Relaxed structures: R-3m CuGaO2(01-12) on P4/nmm AgLaOS(001)

2 cells of CuGaO2(01-12) on 2 of AgLaOS(001), with [01-1-1] along [110]; the film is strained by −3.2% and −4.1% in the plane and +4.1% along its normal. The learned potential PET-MAD placed the film on the substrate, for up to three pairs of terminations. DFT then relaxed up to 6 Å on each side of the interface, with the rest of the substrate held and the rest of the film rigid, and the same atoms of each slab alone.

The interface (8 Ag, 18 Cu, 18 Ga, 8 La, 44 O and 8 S atoms), relaxed in r2SCAN+rVV10:
104
Lattice="4.0521 4.0521 0 -4.0521 4.0521 0 0 0 53.76" pbc="T T F"
Ag 0.002 4.048 6.527
Ag 0.002 8.1 6.527
S -0.01 2.021 7.73
S -0.01 6.073 7.73
La -2.028 4.052 9.38
La 2.024 4.052 9.38
O 2.026 2.026 10.596
O -0.001 4.051 10.57
O 4.051 4.051 10.57
O 2.025 6.078 10.596
La 0 2.026 11.825
La 0 6.078 11.825
S -2.026 4.052 13.361
S 2.026 4.052 13.361
Ag 0 0 15.099
Ag -2.026 2.026 15.099
Ag 2.026 2.026 15.099
Ag 0 4.052 15.099
S 0 2.026 16.837
S 0 6.078 16.837
La -2.026 4.052 18.372
La 2.026 4.052 18.372
O 0.006 0.008 19.596
O -2.013 2.029 19.594
O 2.021 2.023 19.636
O -0.004 4.048 19.603
La 0.022 6.088 20.793
La -0.007 2.032 20.873
S 2.028 4.162 22.421
S -2.089 3.901 22.572
Ag -1.71 6.135 23.514
Ag 1.54 6.012 23.981
O 0.542 3.02 25.495
O -1.453 5.116 25.622
Cu 1.763 4.283 26.049
Ga -1.2 3.321 26.102
Cu -0.206 6.318 26.136
Ga 0.853 1.348 26.246
O -1.064 1.421 26.726
O -3.079 3.506 26.733
O 1.165 1.659 28.137
O -0.856 3.66 28.075
Ga -0.687 1.833 28.684
Ga -2.682 3.862 28.689
Cu 0.344 4.87 28.715
Cu 2.374 2.859 28.761
O 3.596 4.07 29.322
O 1.552 6.089 29.318
O -0.248 2.264 30.627
O -2.268 4.286 30.626
Ga -0.045 0.434 31.24
Ga -2.071 2.46 31.24
Cu 0.968 3.474 31.239
Cu -1.058 5.5 31.239
O 2.171 4.673 31.835
O 0.145 6.699 31.835
O 0.278 0.765 33.203
O -1.748 2.791 33.203
Cu 1.484 1.964 33.797
Cu -0.542 3.99 33.797
Ga 2.497 5.002 33.798
Ga 0.471 7.028 33.798
O 2.687 3.163 34.392
O 0.661 5.189 34.392
O -1.232 1.281 35.761
O -3.258 3.307 35.761
Cu -0.026 2.48 36.354
Ga 3.013 3.492 36.355
Cu -2.052 4.506 36.354
Ga 0.987 5.518 36.355
O 1.177 3.679 36.95
O -0.849 5.705 36.95
O 3.336 3.823 38.318
O 1.31 5.849 38.318
Cu 0.49 0.97 38.912
Cu -1.536 2.996 38.912
Ga 1.503 4.008 38.913
Ga -0.524 6.034 38.913
O 1.693 2.169 39.508
O -0.333 4.195 39.508
O 1.826 4.339 40.876
O -0.2 6.365 40.876
Cu -1.02 1.486 41.469
Ga 2.019 2.498 41.47
Cu -3.046 3.512 41.469
Ga -0.007 4.524 41.47
O 0.183 2.685 42.065
O -1.843 4.711 42.065
O 2.425 2.902 43.385
O 0.399 4.928 43.385
Ga 0.617 3.119 44.026
Cu 3.64 4.112 43.972
Ga -1.409 5.145 44.026
Cu 1.614 6.138 43.972
O 0.796 1.272 44.579
O -1.23 3.298 44.579
O 0.979 3.48 45.999
O -1.047 5.506 45.999
Ga 1.073 1.547 46.494
Ga -0.953 3.573 46.494
Cu 2.225 4.723 46.523
Cu 0.199 6.749 46.523
O -0.619 1.881 47.205
O -2.646 3.907 47.205

The strained slab of R-3m CuGaO2(01-12) alone (18 Cu, 18 Ga and 36 O atoms), relaxed in r2SCAN+rVV10:
72
Lattice="4.0521 4.0521 0 -4.0521 4.0521 0 0 0 35.84" pbc="T T F"
O 0.579 3.076 7.079
O -1.447 5.102 7.079
Ga 0.909 1.38 7.779
Ga -1.117 3.406 7.779
Cu 1.786 4.283 7.751
Cu -0.24 6.309 7.751
O -1.024 1.473 8.271
O -3.05 3.499 8.271
O 1.189 1.66 9.688
O -0.837 3.686 9.688
Ga -0.658 1.839 10.25
Ga -2.684 3.865 10.25
Cu 2.397 2.867 10.306
Cu 0.371 4.893 10.306
O 3.61 4.081 10.888
O 1.584 6.107 10.888
O -0.221 2.277 12.19
O -2.247 4.303 12.19
Ga -0.021 0.45 12.81
Ga -2.047 2.476 12.81
Cu 0.992 3.49 12.809
Cu -1.034 5.516 12.809
O 2.196 4.689 13.404
O 0.169 6.715 13.404
O 0.302 0.781 14.773
O -1.724 2.807 14.773
Cu 1.508 1.98 15.366
Cu -0.518 4.006 15.366
Ga 2.521 5.018 15.367
Ga 0.495 7.044 15.367
O 2.712 3.179 15.962
O 0.686 5.205 15.962
O -1.208 1.297 17.33
O -3.234 3.323 17.33
Cu -0.002 2.496 17.924
Ga 3.037 3.508 17.925
Cu -2.028 4.522 17.924
Ga 1.011 5.534 17.925
O 1.202 3.695 18.52
O -0.825 5.721 18.52
O 3.36 3.839 19.888
O 1.335 5.865 19.888
Cu 0.514 0.986 20.481
Cu -1.512 3.012 20.481
Ga 1.527 4.024 20.482
Ga -0.499 6.05 20.482
O 1.718 2.185 21.077
O -0.308 4.211 21.077
O 1.851 4.355 22.445
O -0.176 6.381 22.445
Cu -0.996 1.502 23.039
Ga 2.043 2.514 23.04
Cu -3.022 3.528 23.039
Ga 0.017 4.54 23.04
O 0.207 2.701 23.635
O -1.818 4.727 23.635
O 2.449 2.918 24.955
O 0.423 4.944 24.955
Cu 3.664 4.128 25.542
Cu 1.638 6.154 25.542
Ga 0.641 3.135 25.595
Ga -1.385 5.161 25.595
O 0.82 1.288 26.148
O -1.206 3.314 26.148
O 1.004 3.496 27.568
O -1.022 5.522 27.568
Ga 1.098 1.563 28.064
Ga -0.929 3.589 28.064
Cu 2.249 4.739 28.093
Cu 0.223 6.765 28.093
O -0.595 1.897 28.774
O -2.621 3.923 28.774
